Relaxed structures from a DFT study of an adlayer of SiF on Ni/Si-terminated NiSi(010) (axes b < a < c)

They can include metastable forms and reference structures, such as a clean host or a free molecule. Learned potentials proposed many of the starting structures, and made any amorphous part.

A slab (F15Ni40Si55), relaxed in rev-vdW-DF2 with the first 32 atoms held:
110
Lattice="11.2008 0 0 -5.6004 10.3126 0 0 0 25" pbc="T T F"
Ni 1.742 0.04 6
Ni 7.342 0.04 6
Si -0.473 0.931 6
Si 5.128 0.931 6
Ni 1.058 2.618 6
Ni 6.659 2.618 6
Si 3.273 3.509 6
Si 8.873 3.509 6
Ni 1.742 5.196 6
Ni 7.343 5.196 6
Si -0.473 6.087 6
Si 5.128 6.087 6
Ni 1.058 7.774 6
Ni 6.659 7.774 6
Si -2.328 8.666 6
Si 3.273 8.666 6
Si 2.328 1.647 7.682
Si 7.928 1.647 7.682
Ni -1.058 2.538 7.682
Ni 4.542 2.538 7.682
Si 0.473 4.225 7.682
Si 6.073 4.225 7.682
Ni -1.742 5.117 7.682
Ni 3.858 5.117 7.682
Si -3.273 6.803 7.682
Si 2.328 6.803 7.682
Ni -1.058 7.695 7.682
Ni 4.542 7.695 7.682
Si 0.473 9.382 7.682
Si 6.073 9.382 7.682
Ni -1.742 10.273 7.682
Ni 3.858 10.273 7.682
Si 5.133 0.947 9.346
Si 8.869 3.476 9.35
Si -0.463 6.092 9.332
Si 5.158 6.104 9.318
Si -2.346 8.676 9.318
Si 3.254 8.667 9.335
Ni 1.729 0.057 9.373
Ni 7.347 0.063 9.373
Si -0.488 0.946 9.366
Ni 1.057 2.64 9.381
Ni 6.671 2.612 9.403
Si 3.284 3.523 9.359
Ni 1.735 5.202 9.385
Ni 7.355 5.193 9.355
Ni 1.061 7.786 9.38
Ni 6.649 7.805 9.358
Si 2.323 1.645 11.018
Si 6.106 4.196 11.019
Ni -1.783 5.092 10.976
Ni 3.904 5.16 11.013
Si -3.251 6.872 11.007
Ni -1.042 7.724 10.986
Ni 4.524 7.689 11.025
Si 0.512 9.396 11.045
Ni 3.824 10.243 11.05
Ni -1.743 10.266 10.997
Ni -1.083 2.517 11.073
Ni 4.545 2.544 11.101
Si 0.415 4.283 11.09
Si 2.279 6.761 11.082
Si 6.035 9.384 11.056
Si 7.891 1.613 11.162
Si 3.068 3.624 12.505
Ni 7.418 5.231 12.643
Si 5.287 6.111 12.619
Si -0.664 6.176 12.641
Ni -3.806 10.295 12.623
Si 5.032 0.787 12.73
Ni 1.023 2.689 12.684
Ni 1.042 7.763 12.748
Si 3.202 8.619 12.672
Si -0.489 0.915 12.752
Si 8.874 3.481 12.776
Ni 6.756 7.824 12.799
Si -2.221 8.621 12.795
Ni 6.549 2.556 12.864
Ni 1.579 5.294 13.037
Ni 1.638 10.275 12.976
Si 2.382 1.512 14.1
Si 4.523 2.665 14.124
Si 3.602 5.415 14.145
Si -0.265 9.105 14.097
Si 6.265 4.358 14.265
Si -2.659 6.319 14.285
Si 4.881 7.891 14.286
Si 0.518 3.944 14.621
Si -4.496 9.514 14.603
Si 7.49 1.633 14.675
Si 0.915 6.707 14.78
Si 3.069 9.86 14.817
Si 9.64 2.71 14.993
Si 10.613 0.572 15.513
F -3.666 6.787 15.496
F 2.171 1.462 15.706
F 4.483 2.588 15.734
F 3.778 5.106 15.708
Si -0.937 5.679 15.715
F -0.449 9.381 15.671
F 6.543 4.406 15.838
F -3.424 9.188 15.762
F 4.776 7.513 15.861
F 1.412 3.815 15.976
F 1.968 6.852 15.985
F 6.679 1.472 16.053
F 2.288 9.236 16.075
F 9.099 3.455 16.366
F 10.76 0.58 17.122
F -0.969 5.766 17.309

A slab (F15Ni40Si55), relaxed in rev-vdW-DF2 with the first 32 atoms held:
110
Lattice="11.2008 0 0 -5.6004 10.3126 0 0 0 25" pbc="T T F"
Ni 1.742 0.04 6
Ni 7.342 0.04 6
Si -0.473 0.931 6
Si 5.128 0.931 6
Ni 1.058 2.618 6
Ni 6.659 2.618 6
Si 3.273 3.509 6
Si 8.873 3.509 6
Ni 1.742 5.196 6
Ni 7.343 5.196 6
Si -0.473 6.087 6
Si 5.128 6.087 6
Ni 1.058 7.774 6
Ni 6.659 7.774 6
Si -2.328 8.666 6
Si 3.273 8.666 6
Si 2.328 1.647 7.682
Si 7.928 1.647 7.682
Ni -1.058 2.538 7.682
Ni 4.542 2.538 7.682
Si 0.473 4.225 7.682
Si 6.073 4.225 7.682
Ni -1.742 5.117 7.682
Ni 3.858 5.117 7.682
Si -3.273 6.803 7.682
Si 2.328 6.803 7.682
Ni -1.058 7.695 7.682
Ni 4.542 7.695 7.682
Si 0.473 9.382 7.682
Si 6.073 9.382 7.682
Ni -1.742 10.273 7.682
Ni 3.858 10.273 7.682
Ni 1.741 0.04 9.346
Si -0.472 0.928 9.333
Si 5.174 0.958 9.311
Si 3.252 3.523 9.326
Si -0.457 6.095 9.341
Si 5.14 6.095 9.331
Si -2.331 8.649 9.33
Si 3.262 8.682 9.346
Ni 7.35 0.072 9.39
Ni 1.043 2.644 9.354
Ni 6.667 2.644 9.4
Si 8.86 3.499 9.352
Ni 1.73 5.224 9.394
Ni 7.337 5.194 9.367
Ni 1.076 7.793 9.377
Ni 6.666 7.774 9.386
Ni -1.743 10.294 10.915
Si 2.342 1.66 10.963
Ni -1.042 2.508 11.007
Ni 4.536 2.558 11.04
Ni -1.731 5.093 11.037
Ni 3.826 5.145 10.983
Si -3.185 6.784 11.016
Ni -0.99 7.7 11.01
Ni 4.519 7.69 11.044
Si 5.991 9.408 10.993
Ni 3.832 10.291 11.049
Si 6.08 4.207 11.092
Si 0.449 4.253 11.072
Si 2.283 6.827 11.126
Si 0.545 9.381 11.081
Si 7.812 1.565 11.206
Ni 1.645 0.024 12.619
Si 5.02 0.921 12.629
Si 8.913 3.459 12.615
Si 5.213 6.132 12.602
Ni 6.765 7.785 12.595
Si -2.32 8.75 12.59
Ni 1.139 2.606 12.655
Si 3.201 3.646 12.652
Ni 7.317 5.141 12.736
Si 3.32 8.733 12.726
Si -0.516 1.025 12.763
Si -0.6 6.183 12.814
Ni 1.06 7.785 12.842
Ni 1.563 5.216 12.906
Ni 6.659 2.559 13.059
Ni 1.462 10.256 13.131
Si 2.576 1.395 14.046
Si -0.552 9.263 14.027
Si 4.708 2.701 14.23
Si 3.762 5.471 14.286
Si 7.341 6.64 14.448
Si -4.656 9.157 14.401
Si 0.591 3.705 14.515
Si 7.554 3.974 14.726
Si 1.886 6.726 14.704
Si 7.654 1.448 14.81
Si 9.88 0.862 14.987
Si -1.647 6.383 14.965
Si 4.298 8.821 15.041
Si 1.917 9.051 15.048
F -0.96 9.905 15.453
F 2.35 1.282 15.626
Si -1.463 4.139 15.594
F 6.369 6.606 15.74
F 4.655 2.477 15.809
F 1.602 3.693 15.781
F 4.149 4.987 15.771
F -3.773 9.102 15.761
F -1.026 7.453 16.007
F -0.368 1.488 16.142
F 6.694 4.148 16.084
F 1.204 6.209 16.075
F 6.981 1.412 16.274
F 4.366 8.065 16.473
F 1.336 9.159 16.544
F -1.389 3.896 17.181

A slab (F15Ni40Si55), relaxed in rev-vdW-DF2 with the first 32 atoms held:
110
Lattice="11.2008 0 0 -5.6004 10.3126 0 0 0 25" pbc="T T F"
Ni 1.742 0.04 6
Ni 7.342 0.04 6
Si -0.473 0.931 6
Si 5.128 0.931 6
Ni 1.058 2.618 6
Ni 6.659 2.618 6
Si 3.273 3.509 6
Si 8.873 3.509 6
Ni 1.742 5.196 6
Ni 7.343 5.196 6
Si -0.473 6.087 6
Si 5.128 6.087 6
Ni 1.058 7.774 6
Ni 6.659 7.774 6
Si -2.328 8.666 6
Si 3.273 8.666 6
Si 2.328 1.647 7.682
Si 7.928 1.647 7.682
Ni -1.058 2.538 7.682
Ni 4.542 2.538 7.682
Si 0.473 4.225 7.682
Si 6.073 4.225 7.682
Ni -1.742 5.117 7.682
Ni 3.858 5.117 7.682
Si -3.273 6.803 7.682
Si 2.328 6.803 7.682
Ni -1.058 7.695 7.682
Ni 4.542 7.695 7.682
Si 0.473 9.382 7.682
Si 6.073 9.382 7.682
Ni -1.742 10.273 7.682
Ni 3.858 10.273 7.682
Si 5.144 0.946 9.339
Si 3.257 3.503 9.326
Si 8.866 3.461 9.343
Ni 7.372 5.194 9.334
Si -0.46 6.103 9.336
Si 5.191 6.125 9.286
Ni 6.653 7.823 9.348
Si -2.337 8.688 9.333
Ni 1.715 0.054 9.409
Ni 7.346 0.06 9.397
Si 10.693 0.923 9.377
Ni 1.039 2.63 9.388
Ni 6.672 2.608 9.384
Ni 1.728 5.205 9.376
Ni 1.062 7.792 9.389
Si 3.258 8.667 9.36
Ni -1.804 5.087 10.948
Ni 3.911 5.141 10.864
Si 2.352 1.677 11.001
Si 6.123 4.187 10.996
Si -3.275 6.863 11.003
Ni -1.059 7.727 11.008
Ni -1.717 10.293 11.001
Ni -1.071 2.51 11.071
Ni 4.551 2.556 11.073
Si 0.43 4.284 11.095
Si 2.242 6.693 11.12
Ni 4.486 7.667 11.069
Si 0.519 9.381 11.077
Si 5.991 9.365 11.076
Ni 3.801 10.25 11.112
Si 7.853 1.62 11.206
Si 3.111 3.776 12.527
Ni 1.802 0 12.564
Ni 7.344 5.241 12.619
Si 5.222 5.986 12.554
Si -0.72 6.105 12.635
Si 5.081 0.868 12.736
Si -0.439 0.981 12.74
Ni 1.1 2.685 12.69
Si 8.956 3.528 12.728
Si 3.17 8.624 12.74
Ni 0.996 7.711 12.775
Ni 6.704 7.767 12.839
Si -2.205 8.698 12.785
Ni 6.598 2.675 12.944
Ni 1.598 10.253 13.031
Ni 1.367 5.225 13.188
Si 2.603 1.481 13.992
Si 4.641 2.822 14.073
Si -0.247 9.134 14.112
Si 3.433 5.545 14.161
Si -2.819 6.593 14.174
Si 4.816 7.778 14.232
Si -4.393 9.392 14.52
Si 7.235 4.251 14.615
Si 0.436 3.702 14.693
Si 7.617 1.785 14.792
Si 0.85 6.697 14.84
Si 2.903 9.913 14.926
Si 10.607 0.414 15.065
Si -1.843 3.47 15.346
F 2.389 1.42 15.588
F -3.625 6.837 15.603
F 4.573 2.756 15.671
F 3.663 5.131 15.685
Si -1.091 5.864 15.72
F -0.448 9.431 15.683
F 6.251 4.688 15.802
F 4.789 7.551 15.838
F -3.385 9.207 15.759
F 6.741 1.568 16.138
F 1.302 3.73 16.06
F 1.876 6.946 16.054
F 2.286 9.345 16.286
F -0.263 1.254 16.401
F 9.295 3.302 16.967
F -1.323 6.173 17.271

A slab (F15Ni40Si55), relaxed in rev-vdW-DF2 with the first 32 atoms held:
110
Lattice="11.2008 0 0 -5.6004 10.3126 0 0 0 25" pbc="T T F"
Ni 1.742 0.04 6
Ni 7.342 0.04 6
Si -0.473 0.931 6
Si 5.128 0.931 6
Ni 1.058 2.618 6
Ni 6.659 2.618 6
Si 3.273 3.509 6
Si 8.873 3.509 6
Ni 1.742 5.196 6
Ni 7.343 5.196 6
Si -0.473 6.087 6
Si 5.128 6.087 6
Ni 1.058 7.774 6
Ni 6.659 7.774 6
Si -2.328 8.666 6
Si 3.273 8.666 6
Si 2.328 1.647 7.682
Si 7.928 1.647 7.682
Ni -1.058 2.538 7.682
Ni 4.542 2.538 7.682
Si 0.473 4.225 7.682
Si 6.073 4.225 7.682
Ni -1.742 5.117 7.682
Ni 3.858 5.117 7.682
Si -3.273 6.803 7.682
Si 2.328 6.803 7.682
Ni -1.058 7.695 7.682
Ni 4.542 7.695 7.682
Si 0.473 9.382 7.682
Si 6.073 9.382 7.682
Ni -1.742 10.273 7.682
Ni 3.858 10.273 7.682
Si 5.127 0.931 9.347
Si 3.23 3.509 9.313
Ni 7.357 5.188 9.34
Si -0.449 6.053 9.333
Si 5.155 6.109 9.326
Si -2.355 8.708 9.322
Si 3.273 8.655 9.348
Ni 7.351 0.048 9.356
Ni 1.733 0.079 9.389
Si -0.476 0.967 9.369
Ni 1.049 2.645 9.408
Ni 6.671 2.63 9.368
Si 8.899 3.492 9.361
Ni 1.726 5.2 9.387
Ni 1.079 7.769 9.37
Ni 6.646 7.82 9.355
Si -3.241 6.799 10.943
Ni -1.018 7.691 10.914
Si 7.985 1.67 11.005
Ni 4.533 2.557 10.955
Si 6.066 4.234 11.022
Ni -1.779 5.072 11.015
Ni 3.868 5.099 10.967
Si 0.464 9.379 10.991
Ni 3.857 10.256 11.017
Si 2.292 1.621 11.113
Si 2.352 6.771 11.072
Ni 4.566 7.737 11.052
Si -5.072 9.444 11.139
Ni -1.757 10.278 11.101
Ni -1.059 2.558 11.171
Si 0.472 4.265 11.163
Ni 7.302 0.072 12.632
Si 5.192 1.026 12.624
Si 3.134 3.582 12.584
Si -0.668 6.158 12.642
Si 5.183 6.191 12.606
Si -2.24 8.5 12.646
Si 10.649 0.895 12.719
Ni 6.811 2.624 12.744
Ni 7.296 5.227 12.661
Ni 1.115 7.775 12.666
Ni 6.814 7.789 12.652
Ni 1.098 2.604 12.789
Si 3.284 8.722 12.762
Ni 1.805 0.034 13.028
Si 8.988 3.681 12.955
Ni 1.58 5.292 13.059
Si 3.521 5.685 14.143
Si 4.634 2.818 14.19
Si 0.484 9.284 14.2
Si -1.804 10.215 14.235
Si 7.954 1.364 14.385
Si 6.465 4.201 14.393
Si 7.575 6.628 14.45
Si -4.756 8.977 14.575
Si 0.887 3.889 14.708
Si 0.548 6.759 14.681
Si 0.88 1.348 14.775
Si 4.176 9.01 14.917
Si -1.333 4.273 15.164
Si 9.917 0.907 15.602
Si -1.595 6.562 15.585
F 6.932 1.496 15.654
F 4.251 2.463 15.705
F 3.89 5.383 15.671
F 6.461 6.484 15.675
F 0.939 9.331 15.755
F -1.727 10.135 15.839
F 6.99 4.05 15.903
F 1.792 3.919 16.04
F 1.469 6.684 16.007
F -3.979 8.885 16.004
F 1.796 1.346 16.105
F 3.705 8.005 16.083
F -1.779 3.379 16.447
F -1.729 6.957 17.137
F 9.78 0.924 17.204

A slab (F16Ni40Si56), relaxed in rev-vdW-DF2 with the first 32 atoms held:
112
Lattice="11.2008 0 0 -5.6004 10.3126 0 0 0 25" pbc="T T F"
Ni 1.742 0.04 6
Ni 7.342 0.04 6
Si -0.473 0.931 6
Si 5.128 0.931 6
Ni 1.058 2.618 6
Ni 6.659 2.618 6
Si 3.273 3.509 6
Si 8.873 3.509 6
Ni 1.742 5.196 6
Ni 7.343 5.196 6
Si -0.473 6.087 6
Si 5.128 6.087 6
Ni 1.058 7.774 6
Ni 6.659 7.774 6
Si -2.328 8.666 6
Si 3.273 8.666 6
Si 2.328 1.647 7.682
Si 7.928 1.647 7.682
Ni -1.058 2.538 7.682
Ni 4.542 2.538 7.682
Si 0.473 4.225 7.682
Si 6.073 4.225 7.682
Ni -1.742 5.117 7.682
Ni 3.858 5.117 7.682
Si -3.273 6.803 7.682
Si 2.328 6.803 7.682
Ni -1.058 7.695 7.682
Ni 4.542 7.695 7.682
Si 0.473 9.382 7.682
Si 6.073 9.382 7.682
Ni -1.742 10.273 7.682
Ni 3.858 10.273 7.682
Si -0.451 0.907 9.338
Si 5.133 0.953 9.341
Si 3.269 3.514 9.342
Si 8.855 3.489 9.348
Si -0.493 6.071 9.349
Ni 1.036 7.793 9.318
Si -2.364 8.656 9.323
Si 3.259 8.7 9.328
Ni 1.728 0.046 9.367
Ni 7.328 0.077 9.368
Ni 1.067 2.612 9.358
Ni 6.653 2.641 9.382
Ni 1.749 5.21 9.359
Ni 7.364 5.199 9.351
Si 5.171 6.104 9.354
Ni 6.677 7.785 9.492
Si 2.309 6.851 10.941
Ni -1.066 7.666 10.944
Ni -1.059 2.472 10.995
Ni 4.518 2.55 11.019
Si 0.48 4.196 10.96
Ni -1.744 5.04 11.034
Ni 3.91 5.154 10.997
Ni 4.53 7.725 11.011
Si 0.404 9.411 10.992
Ni -1.794 10.291 10.968
Ni 3.839 10.294 11.025
Si 2.274 1.642 11.088
Si 7.906 1.666 11.119
Si 6.115 4.248 11.064
Si 6.093 9.395 11.148
Si -3.333 6.735 11.218
Ni 1.788 5.293 12.473
Si 3.104 8.66 12.498
Si -2.287 8.731 12.63
Ni 0.999 2.703 12.698
Si 3.204 3.564 12.674
Si -0.544 6.093 12.749
Ni 0.977 7.758 12.702
Ni 6.579 2.549 12.775
Ni 1.564 10.277 12.842
Ni 1.673 0.108 12.873
Si 10.642 0.92 12.851
Si 4.764 1.073 12.854
Si -1.244 3.649 12.917
Ni 7.33 5.036 12.906
Si 4.072 6.197 13.084
Si 5.255 3.991 13.84
Ni 4.96 8.331 13.845
Si -0.32 9.21 13.869
Si -2.538 6.596 14.006
Si 6.241 6.475 14.248
Si 8.143 3.487 14.388
Si -3.999 8.724 14.365
Si 7.165 1.345 14.591
Si 2.758 1.415 14.606
Si 0.388 4.276 14.598
Si 3.144 9.724 14.667
Si 0.982 6.675 14.757
Si 3.059 5.851 15.252
Si 9.624 1.596 15.416
F 5.216 3.726 15.453
F -0.405 9.225 15.461
Si 2.471 3.583 15.558
F -2.189 6.472 15.571
F 3.63 0.785 15.833
F 6.188 6.196 15.836
F 2.277 8.903 15.786
F 7.904 4.036 15.88
F -0.613 4.199 15.912
F -3.397 8.816 15.88
Si 5.212 9.442 15.868
Si 0.71 1.218 15.959
F 6.39 1.228 15.976
F 0.269 6.964 16.169
F 3.723 6.457 16.578
F 9.088 1.716 16.949
F 2.622 3.452 17.157
F 5.006 8.737 17.277
F 0.857 1.432 17.547

A slab (F16Ni40Si56), relaxed in rev-vdW-DF2 with the first 32 atoms held:
112
Lattice="11.2008 0 0 -5.6004 10.3126 0 0 0 25" pbc="T T F"
Ni 1.742 0.04 6
Ni 7.342 0.04 6
Si -0.473 0.931 6
Si 5.128 0.931 6
Ni 1.058 2.618 6
Ni 6.659 2.618 6
Si 3.273 3.509 6
Si 8.873 3.509 6
Ni 1.742 5.196 6
Ni 7.343 5.196 6
Si -0.473 6.087 6
Si 5.128 6.087 6
Ni 1.058 7.774 6
Ni 6.659 7.774 6
Si -2.328 8.666 6
Si 3.273 8.666 6
Si 2.328 1.647 7.682
Si 7.928 1.647 7.682
Ni -1.058 2.538 7.682
Ni 4.542 2.538 7.682
Si 0.473 4.225 7.682
Si 6.073 4.225 7.682
Ni -1.742 5.117 7.682
Ni 3.858 5.117 7.682
Si -3.273 6.803 7.682
Si 2.328 6.803 7.682
Ni -1.058 7.695 7.682
Ni 4.542 7.695 7.682
Si 0.473 9.382 7.682
Si 6.073 9.382 7.682
Ni -1.742 10.273 7.682
Ni 3.858 10.273 7.682
Ni 1.746 0.044 9.331
Si -0.443 0.915 9.299
Si 5.224 0.937 9.254
Si 8.767 3.53 9.283
Ni 1.796 5.238 9.323
Si -0.443 6.118 9.311
Si -2.373 8.589 9.314
Ni 1.107 2.645 9.395
Ni 6.652 2.662 9.371
Si 3.296 3.531 9.351
Ni 7.282 5.232 9.427
Si 5.102 6.097 9.374
Ni 1.053 7.788 9.358
Ni 6.639 7.787 9.413
Si 3.244 8.671 9.366
Ni 7.345 0.045 9.467
Ni -1.068 2.566 10.752
Ni -1.695 10.207 10.767
Ni -1.728 5.135 10.903
Si 2.391 1.563 11.012
Ni 4.609 2.534 10.966
Si 0.531 4.346 10.957
Ni -1.109 7.652 11.008
Ni 4.471 7.747 11.048
Si -5.16 9.539 11.003
Ni 3.851 10.268 11.015
Si 7.928 1.65 11.139
Ni 3.914 5.109 11.094
Si 2.258 6.771 11.082
Si -3.354 6.758 11.159
Si 0.535 9.285 11.188
Si 6.184 4.202 11.254
Ni 0.961 2.642 12.403
Si 4.856 0.897 12.541
Ni 6.585 8.062 12.54
Si -2.533 9.126 12.616
Si 10.521 1.141 12.652
Si -1.235 3.766 12.697
Si 5.155 6.278 12.696
Si 3.514 3.441 12.787
Ni 7.808 4.805 12.842
Ni 6.59 2.437 12.904
Ni 1.839 4.991 12.883
Si -1.312 6.289 12.886
Ni 0.834 7.415 12.854
Si 4.345 8.881 13.175
Ni 1.222 0.07 13.469
Ni 8.474 0.707 13.53
Si 3.022 6.644 13.792
Si -0.55 8.892 14
Si 2.977 1.319 14.094
Si 1.966 8.951 14.065
Si 6.378 0.72 14.408
Si 8.342 2.959 14.364
Si 5.273 3.523 14.437
Si 0.264 5.454 14.47
Si -2.947 6.532 14.612
Si 1.836 3.489 14.705
Si 6.106 5.607 14.759
Si -4.01 8.655 15.07
Si 0.705 1.381 15.284
F 3.223 6.435 15.386
Si 9.584 0.747 15.485
F 3.667 0.818 15.481
Si -0.678 3.446 15.482
F -0.85 8.524 15.54
F 2.115 8.755 15.687
Si 4.944 8.874 15.669
F 7.634 3.319 15.811
F 0.546 6.3 15.808
F 4.836 3.029 15.903
F 6.286 0.882 15.992
F -2.238 5.973 15.973
F 2.415 4.018 16.113
F 5.73 6.112 16.253
F -3.202 9.037 16.411
F 1.195 1.162 16.807
F 8.939 1.043 16.925
F -0.691 3.614 17.075
F 4.464 8.308 17.082

A slab (F16Ni40Si56), relaxed in rev-vdW-DF2 with the first 32 atoms held:
112
Lattice="11.2008 0 0 -5.6004 10.3126 0 0 0 25" pbc="T T F"
Ni 1.742 0.04 6
Ni 7.342 0.04 6
Si -0.473 0.931 6
Si 5.128 0.931 6
Ni 1.058 2.618 6
Ni 6.659 2.618 6
Si 3.273 3.509 6
Si 8.873 3.509 6
Ni 1.742 5.196 6
Ni 7.343 5.196 6
Si -0.473 6.087 6
Si 5.128 6.087 6
Ni 1.058 7.774 6
Ni 6.659 7.774 6
Si -2.328 8.666 6
Si 3.273 8.666 6
Si 2.328 1.647 7.682
Si 7.928 1.647 7.682
Ni -1.058 2.538 7.682
Ni 4.542 2.538 7.682
Si 0.473 4.225 7.682
Si 6.073 4.225 7.682
Ni -1.742 5.117 7.682
Ni 3.858 5.117 7.682
Si -3.273 6.803 7.682
Si 2.328 6.803 7.682
Ni -1.058 7.695 7.682
Ni 4.542 7.695 7.682
Si 0.473 9.382 7.682
Si 6.073 9.382 7.682
Ni -1.742 10.273 7.682
Ni 3.858 10.273 7.682
Ni 7.385 0.011 9.313
Si -0.427 0.925 9.325
Si 5.174 0.928 9.285
Si 8.813 3.518 9.273
Ni 1.739 5.226 9.303
Si -0.446 6.151 9.296
Si -2.379 8.615 9.345
Ni 1.738 0.04 9.416
Ni 1.091 2.641 9.425
Ni 6.639 2.625 9.354
Si 3.293 3.579 9.382
Ni 7.299 5.256 9.384
Si 5.071 6.117 9.435
Ni 1.111 7.771 9.384
Ni 6.639 7.812 9.416
Si 3.313 8.636 9.36
Ni -1.811 5.178 10.822
Ni -1.08 2.557 10.918
Ni -1.676 10.23 10.874
Si 7.974 1.568 10.954
Ni 4.503 2.519 10.987
Si 6.109 4.23 10.985
Si 0.428 4.302 10.976
Si 0.486 9.378 10.969
Ni 3.888 10.235 11.006
Si 2.302 1.504 11.141
Si 2.352 6.66 11.08
Ni -1.135 7.711 11.076
Ni 4.592 7.751 11.082
Si -3.365 6.861 11.205
Si -5.081 9.491 11.27
Ni 4.086 5.229 11.486
Si 8.745 3.636 12.402
Ni 6.657 2.549 12.472
Ni 0.966 2.686 12.482
Si -0.549 6.015 12.555
Si 3.125 8.624 12.59
Si 5.042 0.945 12.664
Ni 0.995 7.726 12.654
Ni 7.233 0.024 12.794
Si 10.403 1.202 12.794
Si 3.226 3.464 12.778
Ni 1.589 5.161 12.834
Si -2.439 9.122 12.772
Ni 6.827 7.863 13.182
Ni 1.361 0.282 13.307
Si 4.723 6.777 13.26
Si 5.425 4.245 13.378
Si -0.236 9.065 13.928
Si 3.216 1.268 14.167
Ni 7.645 3.904 14.352
Si -1.78 5.277 14.433
Si 7.237 1.688 14.498
Si 6.765 5.977 14.526
Si 1.67 3.735 14.632
Si 1.518 6.694 14.584
Si 5.661 9.344 14.644
Si 3.355 10.258 14.57
Si -2.513 7.578 14.686
Si 0.668 1.664 15.244
Si 3.653 6.5 15.427
F -0.715 4.622 15.49
F -0.213 9.227 15.52
F 2.534 9.276 15.63
F 3.665 1.003 15.68
F 6.237 1.286 15.683
F 0.497 6.746 15.841
F 6.331 6.179 16.082
F -2.656 8.196 16.154
F 6.012 9.076 16.188
Si 9.67 1.588 16.264
Si 3.252 4.347 16.289
F 4.546 3.429 16.456
Si 8.139 3.451 16.548
F 1.382 1.432 16.697
F 4.065 7.451 16.651
F -2.456 4.704 17.356
F 9.851 0.758 17.63
F 7.056 2.9 17.586
F 2.57 4.469 17.726

A slab (F16Ni40Si56), relaxed in rev-vdW-DF2 with the first 32 atoms held:
112
Lattice="11.2008 0 0 -5.6004 10.3126 0 0 0 25" pbc="T T F"
Ni 1.742 0.04 6
Ni 7.342 0.04 6
Si -0.473 0.931 6
Si 5.128 0.931 6
Ni 1.058 2.618 6
Ni 6.659 2.618 6
Si 3.273 3.509 6
Si 8.873 3.509 6
Ni 1.742 5.196 6
Ni 7.343 5.196 6
Si -0.473 6.087 6
Si 5.128 6.087 6
Ni 1.058 7.774 6
Ni 6.659 7.774 6
Si -2.328 8.666 6
Si 3.273 8.666 6
Si 2.328 1.647 7.682
Si 7.928 1.647 7.682
Ni -1.058 2.538 7.682
Ni 4.542 2.538 7.682
Si 0.473 4.225 7.682
Si 6.073 4.225 7.682
Ni -1.742 5.117 7.682
Ni 3.858 5.117 7.682
Si -3.273 6.803 7.682
Si 2.328 6.803 7.682
Ni -1.058 7.695 7.682
Ni 4.542 7.695 7.682
Si 0.473 9.382 7.682
Si 6.073 9.382 7.682
Ni -1.742 10.273 7.682
Ni 3.858 10.273 7.682
Ni 1.728 0.072 9.337
Si 5.175 0.92 9.329
Si -0.464 0.96 9.337
Ni 1.781 5.223 9.346
Si -0.439 6.071 9.319
Si -2.383 8.674 9.288
Si 3.227 8.668 9.335
Ni 7.345 0.054 9.378
Ni 6.671 2.638 9.387
Ni 1.067 2.667 9.403
Si 3.293 3.531 9.355
Si 8.873 3.498 9.367
Ni 7.343 5.161 9.403
Si 5.15 6.062 9.353
Ni 1.043 7.799 9.373
Ni 6.64 7.781 9.38
Ni -1.086 7.692 10.894
Ni 4.521 7.734 10.94
Ni -1.764 10.273 10.948
Si 2.277 1.622 11.028
Ni 4.593 2.505 10.976
Ni -1.089 2.558 11.036
Ni -1.651 5.096 11.03
Si -3.241 6.767 10.953
Ni 3.881 10.285 10.996
Si 7.87 1.618 11.084
Si 0.555 4.363 11.067
Ni 3.916 5.126 11.059
Si 2.245 6.771 11.093
Si -5.102 9.435 11.059
Si 0.473 9.402 11.11
Si 6.207 4.173 11.262
Ni 6.635 7.721 12.5
Ni 1.019 2.777 12.576
Si 3.328 3.513 12.617
Si -2.386 8.742 12.551
Si -0.43 1.011 12.715
Ni 0.804 7.687 12.713
Si 4.406 6.519 12.785
Ni 1.917 10.12 12.815
Ni 1.739 0.092 12.928
Si 4.156 1.115 12.868
Ni 6.416 2.118 12.918
Ni 7.862 5.361 12.867
Si -1.085 6.385 12.869
Si 3.882 8.95 12.904
Si -1.463 3.666 12.999
Ni 1.998 5.272 13.037
Si 8.681 1.392 13.837
Si 7.518 3.605 14.123
Si 6.062 5.719 14.146
Si 5.05 3.541 14.22
Si -0.669 8.777 14.184
Si 5.933 0.546 14.434
Si 0.336 5.522 14.526
Si 1.852 8.653 14.549
Si 2.937 6.661 14.582
Si -2.725 6.781 14.565
Si 2.458 1.312 14.767
Si 1.881 3.611 14.778
Si -3.891 8.766 14.815
Si 5.094 9.401 14.912
Si -0.492 3.338 15.199
F 8.706 1.173 15.471
F 7.617 3.62 15.73
F 6.084 6.236 15.692
F -1.067 8.367 15.715
Si 0.303 1.137 15.827
F 4.732 3.291 15.774
F 3.524 0.884 15.917
F 6.115 1.083 15.924
F -2.362 6.026 15.934
F 0.51 6.312 15.93
F 3.502 6.121 15.975
F 1.68 9.058 16.104
F 4.335 8.677 16.153
F 2.26 3.978 16.313
F -3.547 9.142 16.371
F -1.126 3.747 16.622
F 0.196 1.087 17.425
